Relaxed point defects in Sn2NaCu3O6 (C2/m)

Each is one defect in a periodic cell, named by the atoms that it adds and removes. Nearby atoms may have rearranged, and its site needn't be the most stable one. Unless it was free, the lattice is the bulk crystal's, which may come from another functional.

One Cu vacancy (Cu35Na12O72Sn24, charge -1), loosely relaxed in r2SCAN:
143
Lattice="10.2948 4.8542 -5.8816 4.5855 4.8542 11.6134 7.4976 -9.7084 -5.8649" pbc="T T T"
O 17.088 -4.855 -10.657
Cu 13.986 -2.978 -8.811
O 11.01 -4.854 -6.976
O 14.086 -3.055 -6.99
O 11.308 -1.788 -6.964
O 16.907 -1.773 -7
O 13.816 0.003 -6.987
Sn 15.896 -3.285 -5.955
Sn 10.29 -6.473 -5.886
Na 13.085 -4.852 -5.908
Sn 10.291 -3.238 -5.879
Sn 13.095 -1.617 -5.893
Sn 18.68 -1.615 -5.931
Na 10.293 0.012 -5.897
Na 15.891 -0.012 -5.9
Sn 13.089 1.617 -5.903
Sn 10.287 3.286 -5.84
O 17.672 -3.059 -4.851
O 9.297 -7.91 -4.787
O 6.478 -6.628 -4.777
O 12.07 -6.64 -4.814
O 9.567 -4.851 -4.793
O 15.113 -4.854 -4.806
O 12.065 -3.064 -4.809
O 9.272 -1.784 -4.797
O 14.882 -1.815 -4.845
O 12.367 -0.003 -4.81
O 9.276 1.773 -4.796
O 14.875 1.787 -4.833
O 12.097 3.056 -4.806
Cu 9.401 -7.833 -2.965
Cu 9.335 -4.856 -2.966
Cu 14.904 -4.854 -2.995
Cu 12.137 -3.022 -2.979
Cu 17.742 -3.02 -3.023
Cu 14.949 -1.852 -3.013
Cu 9.342 -1.819 -2.964
Cu 12.132 0.001 -2.983
Cu 17.757 0.004 -3.008
Cu 9.343 1.737 -2.967
Cu 14.937 1.836 -3.001
Cu 12.199 2.98 -2.985
Cu 6.545 -6.591 -2.948
Cu 3.756 -4.855 -2.932
Cu 6.548 -3.034 -2.95
Cu 6.554 0.002 -2.949
Cu 6.486 2.978 -2.949
O 15.007 -1.792 -1.178
O 11.918 -0.005 -1.153
O 17.53 0.001 -1.182
O 15.01 1.79 -1.168
O 12.223 3.047 -1.158
O 14.715 4.855 -1.166
O 12.223 6.661 -1.154
O 9.122 -4.85 -1.135
O 6.617 -3.069 -1.118
O 12.208 -3.066 -1.148
O 3.824 -1.79 -1.105
O 9.414 -1.787 -1.131
O 6.322 -0.004 -1.122
O 3.819 1.785 -1.1
O 9.41 1.774 -1.138
O 6.591 3.056 -1.128
O 9.095 4.855 -1.137
Na 11.162 4.854 -0.156
Na 11.188 -4.857 -0.059
Sn 13.987 -3.237 -0.082
Sn 11.191 -1.616 -0.061
Sn 16.786 -1.614 -0.108
Na 13.986 -0.004 -0.087
Sn 11.182 1.616 -0.069
Sn 16.787 1.615 -0.103
Sn 13.982 3.239 -0.08
Sn 8.399 3.286 -0.092
Sn 8.393 -3.236 -0.048
Sn 5.597 -1.616 -0.035
Na 2.804 -0.002 -0.006
Na 8.391 0.013 -0.041
Na 19.607 0.001 -0.025
Sn 5.599 1.618 -0.029
O 10.17 -6.639 1.025
O 13.258 -4.855 1
O 7.674 -4.847 1.046
O 10.171 -3.063 1.024
O 15.762 -3.062 0.983
O 7.376 -1.786 1.036
O 12.969 -1.793 1.012
O 18.546 -1.807 0.972
O 10.467 -0.004 1.026
O 16.055 -0.001 0.983
O 7.387 1.817 1.019
O 12.968 1.782 1.001
O 18.546 1.808 0.975
O 10.175 3.059 1.013
O 15.759 3.063 0.985
O 13.239 4.852 1
O 4.879 0 1.062
Cu 15.838 -3.022 2.816
Cu 13.024 -1.856 2.848
Cu 10.238 0 2.85
Cu 15.83 -0.004 2.811
Cu 13.033 1.827 2.831
Cu 10.241 3.017 2.841
Cu 15.832 3.017 2.818
Cu 13.012 4.85 2.825
Cu 15.82 6.707 2.831
Cu 13.027 7.877 2.84
Cu 10.233 -3.019 2.858
Cu 7.44 -1.828 2.867
Cu 4.645 0.003 2.888
Cu 7.45 1.856 2.851
Cu 4.637 3.021 2.883
O 10.298 -3.06 4.686
O 7.506 -1.781 4.697
O 13.087 -1.817 4.681
O 10.009 0.004 4.673
O 7.506 1.793 4.687
O 13.099 1.786 4.662
O 4.712 3.06 4.717
O 10.304 3.062 4.675
O 12.8 4.848 4.653
O 7.216 4.855 4.699
O 10.304 6.64 4.674
O 15.887 6.67 4.663
O 13.097 7.914 4.668
Na 12.084 -0.013 5.74
Sn 12.082 3.237 5.747
Sn 12.089 6.47 5.747
Sn 12.075 -3.287 5.792
Sn 9.291 -1.615 5.767
Na 6.487 0.004 5.786
Sn 3.687 1.614 5.808
Sn 9.283 1.615 5.761
Sn 6.487 3.237 5.781
Na 9.286 4.856 5.756
O 11.061 1.787 6.831
O 8.266 3.066 6.847
O 11.352 4.851 6.833
O 8.555 0.005 6.851
O 5.467 1.792 6.877
Cu 8.337 3.023 8.678
Cu 5.57 4.854 8.693
O 5.361 4.854 10.505

Na in place of one Sn atom (Cu36Na13O72Sn23, charge -3), relaxed in r2SCAN:
144
Lattice="10.2948 4.8542 -5.8816 4.5855 4.8542 11.6134 7.4976 -9.7084 -5.8649" pbc="T T T"
O 16.983 -5.067 -10.584
Cu 14.023 -3.04 -8.804
O 11.112 -4.829 -6.953
O 14.122 -3.082 -6.971
O 11.321 -1.795 -6.961
O 16.905 -1.792 -6.979
O 13.844 -0.018 -6.989
Sn 10.277 -6.491 -5.891
Na 13.114 -4.862 -5.894
Sn 10.306 -3.266 -5.889
Sn 15.904 -3.254 -5.921
Sn 13.104 -1.625 -5.905
Sn 18.685 -1.622 -5.94
Na 10.298 -0.028 -5.878
Na 15.895 -0.011 -5.907
Sn 13.082 1.602 -5.912
Sn 10.296 3.256 -5.881
O 12.151 -6.607 -4.837
O 15.178 -4.865 -4.819
O 9.609 -4.822 -4.772
O 12.091 -3.056 -4.807
O 17.679 -3.078 -4.839
O 9.279 -1.801 -4.804
O 14.886 -1.806 -4.827
O 12.393 -0.03 -4.802
O 9.285 1.693 -4.815
O 14.879 1.768 -4.836
O 12.101 3.001 -4.795
O 9.504 -7.897 -4.728
O 6.335 -6.456 -4.703
Cu 9.499 -7.827 -2.953
Cu 9.36 -4.851 -2.961
Cu 6.543 -3.055 -2.95
Cu 12.146 -3.029 -2.982
Cu 17.746 -3.035 -3.006
Cu 9.343 -1.84 -2.974
Cu 14.946 -1.847 -2.999
Cu 12.15 -0.016 -2.984
Cu 17.756 0 -3.009
Cu 9.341 1.801 -2.983
Cu 14.931 1.825 -3.003
Cu 6.579 3.028 -2.957
Cu 12.151 2.985 -2.977
Cu 6.419 -6.56 -2.93
Cu 6.551 -0.013 -2.945
Cu 9.307 4.683 -2.948
O 12.206 -3.084 -1.152
O 15.006 -1.802 -1.172
O 11.92 -0.018 -1.158
O 17.495 -0.016 -1.19
O 14.983 1.77 -1.168
O 14.69 4.844 -1.173
O 9.122 -4.857 -1.133
O 6.616 -3.077 -1.117
O 3.83 -1.806 -1.104
O 9.411 -1.791 -1.141
O 6.344 -0.014 -1.115
O 3.877 1.779 -1.126
O 9.419 1.769 -1.137
O 6.649 3.051 -1.126
O 12.2 3.053 -1.143
O 9.139 4.833 -1.114
O 12.204 6.63 -1.135
Na 11.187 -4.866 -0.052
Sn 13.989 -3.249 -0.075
Sn 11.191 -1.631 -0.062
Sn 16.791 -1.621 -0.096
Na 13.992 -0.015 -0.084
Na 19.658 0.033 -0.117
Sn 11.187 1.595 -0.07
Sn 16.782 1.613 -0.102
Sn 8.401 3.223 -0.051
Sn 13.977 3.226 -0.082
Na 11.192 4.843 -0.077
Sn 8.388 -3.245 -0.05
Sn 5.589 -1.621 -0.031
Na 2.721 0.034 -0.011
Na 8.394 -0.018 -0.043
Sn 5.593 1.616 -0.035
O 10.167 -6.642 1.016
O 7.667 -4.864 1.04
O 13.249 -4.869 0.98
O 10.165 -3.076 0.999
O 15.769 -3.081 0.973
O 7.369 -1.803 1.041
O 12.974 -1.791 0.977
O 18.556 -1.807 0.963
O 10.459 -0.013 1.014
O 16.038 -0.013 0.985
O 7.392 1.767 1.028
O 12.958 1.768 1
O 18.498 1.783 0.991
O 10.177 3.048 1.023
O 15.726 3.05 0.995
O 13.246 4.842 1.006
O 4.882 -0.012 1.055
Cu 10.077 -2.972 2.834
Cu 15.862 -3.034 2.804
Cu 13.162 -1.703 2.807
Cu 10.223 -0.001 2.844
Cu 15.842 -0.003 2.825
Cu 13.028 1.788 2.835
Cu 15.819 3.012 2.823
Cu 13.024 4.832 2.833
Cu 15.834 6.659 2.832
Cu 13.017 7.848 2.83
Cu 7.419 -1.842 2.885
Cu 4.616 0 2.876
Cu 7.43 1.829 2.858
Cu 4.648 3.013 2.861
Cu 10.236 2.996 2.858
Cu 7.444 4.847 2.866
O 10.07 -3.045 4.609
O 13.243 -1.603 4.58
O 13.077 7.855 4.647
O 7.423 -1.752 4.719
O 9.968 0.036 4.655
O 7.485 1.801 4.685
O 13.103 1.781 4.664
O 4.701 3.055 4.704
O 10.289 3.058 4.688
O 12.788 4.818 4.653
O 7.218 4.852 4.688
O 15.893 6.546 4.665
O 10.297 6.618 4.689
Na 12.084 -3.239 5.741
Na 12.084 -0.094 5.748
Sn 12.078 3.213 5.75
Sn 9.299 -1.636 5.771
Na 6.458 -0.003 5.778
Sn 3.684 1.609 5.801
Sn 9.267 1.591 5.773
Sn 6.478 3.231 5.775
Na 9.289 4.839 5.772
Sn 12.098 6.45 5.758
O 8.461 0.027 6.832
O 11.053 1.784 6.834
O 8.254 3.07 6.842
O 11.345 4.832 6.839
O 5.453 1.785 6.869
Cu 8.324 -0.004 8.666
Cu 8.309 3.03 8.678
Cu 5.581 4.682 8.678
O 5.4 4.638 10.449
